Relaxed crystal structures

Na3CaCuMo3O12 (Ia-3), relaxed in r2SCAN:
{"group": "Ia-3", "cell": {"a": 13.006}, "sites": [["Na", "24d", 0.1243, 0, 0.25], ["Mo", "24d", 0.3685, 0, 0.25], ["Ca", "8a", 0, 0, 0], ["Cu", "8b", 0.25, 0.25, 0.25], ["O", "48e", 0.9538, 0.0576, 0.159], ["O", "48e", 0.3033, 0.2135, 0.4054]]}

Tl4MoO5 (I-4), relaxed in r2SCAN:
{"group": "I-4", "cell": {"a": 9.274, "c": 5.24}, "sites": [["Mo", "2a", 0, 0, 0], ["O", "2c", 0, 0.5, 0.25], ["Tl", "8g", 0.1655, 0.3737, 0.9969], ["O", "8g", -0.0101, 0.1582, 0.1885]]}

Na3CuMgMo3O12 (Ia-3), relaxed in r2SCAN:
{"group": "Ia-3", "cell": {"a": 12.734}, "sites": [["Na", "24d", 0.1278, 0, 0.25], ["Mo", "24d", 0.3771, 0, 0.25], ["Mg", "8a", 0, 0, 0], ["Cu", "8b", 0.25, 0.25, 0.25], ["O", "48e", 0.963, 0.051, 0.1511], ["O", "48e", 0.3021, 0.2077, 0.4034]]}

Na2LiCaCuMo3O12 (Ibca), relaxed in r2SCAN:
{"group": "Ibca", "cell": {"a": 12.659, "b": 12.653, "c": 12.839}, "sites": [["Na", "8c", 0.1287, 0, 0.25], ["Na", "8d", 0.25, 0.1207, 0], ["Ca", "8e", 0, 0.25, 0.1243], ["Mo", "8c", 0.3781, 0, 0.25], ["Mo", "8d", 0.25, 0.3724, 0], ["Mo", "8e", 0, 0.25, 0.3751], ["Li", "8a", 0, 0, 0], ["Cu", "8b", 0.25, 0.25, 0.25], ["O", "16f", 0.9639, 0.0606, 0.1571], ["O", "16f", 0.1559, 0.9571, 0.057], ["O", "16f", 0.0505, 0.1545, 0.9633], ["O", "16f", 0.3101, 0.2138, 0.4065], ["O", "16f", 0.4034, 0.3001, 0.2132], ["O", "16f", 0.207, 0.4046, 0.3061]]}

Tl4MoO5 (P213), relaxed in r2SCAN:
{"group": "P2_13", "cell": {"a": 10.008}, "sites": [["Tl", "4a", 0.0521, 0.0521, 0.0521], ["Tl", "12b", 0.0893, 0.1791, 0.4034], ["Mo", "4a", 0.7061, 0.7061, 0.7061], ["O", "4a", 0.1909, 0.1909, 0.1909], ["O", "4a", 0.6028, 0.6028, 0.6028], ["O", "12b", 0.8623, 0.7303, 0.6272]]}

Na3CuCdMo3O12 (Ia-3), relaxed in r2SCAN:
{"group": "Ia-3", "cell": {"a": 12.944}, "sites": [["Na", "24d", 0.1241, 0, 0.25], ["Mo", "24d", 0.3699, 0, 0.25], ["Cd", "8a", 0, 0, 0], ["Cu", "8b", 0.25, 0.25, 0.25], ["O", "48e", 0.9557, 0.0576, 0.1581], ["O", "48e", 0.3032, 0.2125, 0.405]]}

Na12Li3CuMg4Mo12O48 (R-3), relaxed in r2SCAN:
{"group": "R-3", "cell": {"a": 18.005, "c": 11.024}, "sites": [["Mg", "3a", 0, 0, 0], ["Mg", "9e", 0.5, 0, 0], ["Cu", "3b", 0, 0, 0.5], ["Li", "9d", 0.5, 0, 0.5], ["Na", "18f", 0.9977, 0.1245, 0.2518], ["Na", "18f", 0.6646, 0.9572, 0.5859], ["Mo", "18f", 0.8318, 0.0413, 0.4179], ["Mo", "18f", 0.4986, 0.8742, 0.7516], ["O", "18f", 0.092, 0.0961, 0.1099], ["O", "18f", 0.8419, 0.2719, 0.7582], ["O", "18f", 0.2753, 0.0367, 0.6243], ["O", "18f", 0.7909, 0.5952, 0.5074], ["O", "18f", 0.0024, 0.0993, 0.6083], ["O", "18f", 0.1007, 0.6061, 0.5967], ["O", "18f", 0.4696, 0.929, 0.3338], ["O", "18f", 0.4282, 0.3656, 0.4611]]}

Na2BaCu2Mo3O12 (I41/acd), relaxed in r2SCAN:
{"group": "I4_1/acd", "origin": 2, "cell": {"a": 12.641, "c": 14.136}, "sites": [["Ba", "8b", 0, 0.25, 0.125], ["Na", "16e", 0.1208, 0, 0.25], ["Mo", "8a", 0, 0.25, 0.375], ["Mo", "16e", 0.3708, 0, 0.25], ["Cu", "16c", 0, 0, 0], ["O", "32g", 0.9566, 0.0442, 0.1584], ["O", "32g", 0.146, 0.9642, 0.0397], ["O", "32g", 0.0664, 0.1628, 0.9542]]}

Na2Li2BaMo3O12 (I41/acd), no spin, relaxed in r2SCAN:
{"group": "I4_1/acd", "origin": 2, "cell": {"a": 12.758, "c": 13.839}, "sites": [["Ba", "8b", 0, 0.25, 0.125], ["Na", "16e", 0.1258, 0, 0.25], ["Mo", "8a", 0, 0.25, 0.375], ["Mo", "16e", 0.375, 0, 0.25], ["Li", "16c", 0, 0, 0], ["O", "32g", 0.9597, 0.0454, 0.1569], ["O", "32g", 0.1499, 0.9588, 0.0422], ["O", "32g", 0.0603, 0.1596, 0.9549]]}
